Relaxed surfaces of HfZrSb (I4/mmm)

Miller indices refer to the conventional cell with roughly a = 4.2 Å, c = 15.6 Å. A slab's termination, or an adsorbate's site, needn't be the most stable one. Unless it was free, the lattice is the bulk crystal's, which may come from another functional.

A (001) slab (2 Hf, 2 Sb and 2 Zr atoms), relaxed in r2SCAN:
6
Lattice="4.1129 0 0 0 4.1129 0 0 0 20.5917" pbc="T T F"
Zr 0 0 7.883
Sb 2.056 2.056 8.033
Hf 2.056 0 10.296
Hf 0 2.056 10.296
Sb 2.056 2.056 12.559
Zr 0 0 12.708

A (001) slab with H added as an adsorbate (1 H, 4 Hf, 4 Sb and 4 Zr atoms), relaxed in r2SCAN with the first 8 atoms held:
13
Lattice="4.1129 4.1129 0 -4.1129 4.1129 0 0 0 20.5917" pbc="T T F"
Zr 0 0 6.633
Zr 0 4.113 6.633
Sb -2.056 2.056 6.783
Sb 2.056 2.056 6.783
Hf 0 2.056 9.046
Hf -2.056 4.113 9.046
Hf 2.056 4.113 9.046
Hf 0 6.169 9.046
Sb -1.847 6.169 11.266
Sb 1.847 6.169 11.266
Zr 0 0.306 11.68
Zr 0 3.807 11.68
H 0 2.056 12.805

A (001) slab with H added as an adsorbate (1 H, 4 Hf, 4 Sb and 4 Zr atoms), relaxed in r2SCAN with the first 8 atoms held:
13
Lattice="4.1129 4.1129 0 -4.1129 4.1129 0 0 0 20.5917" pbc="T T F"
Zr 0 0 6.633
Zr 0 4.113 6.633
Sb -2.056 2.056 6.783
Sb 2.056 2.056 6.783
Hf 0 2.056 9.046
Hf -2.056 4.113 9.046
Hf 2.056 4.113 9.046
Hf 0 6.169 9.046
Sb 2.083 2.083 11.309
Sb 2.047 6.16 11.293
Zr -0.022 4.091 11.531
Zr 0.046 0.046 11.753
H 3.625 3.625 13.483

A (001) slab (4 Hf, 4 Sb and 4 Zr atoms), relaxed in r2SCAN with the first 8 atoms held:
12
Lattice="4.1129 4.1129 0 -4.1129 4.1129 0 0 0 20.5917" pbc="T T F"
Zr 0 0 6.633
Zr 0 4.113 6.633
Sb -2.056 2.056 6.783
Sb 2.056 2.056 6.783
Hf 0 2.056 9.046
Hf -2.056 4.113 9.046
Hf 2.056 4.113 9.046
Hf 0 6.169 9.046
Sb -2.053 6.169 11.301
Sb 2.053 6.169 11.301
Zr 0 0.005 11.456
Zr 0 4.108 11.456
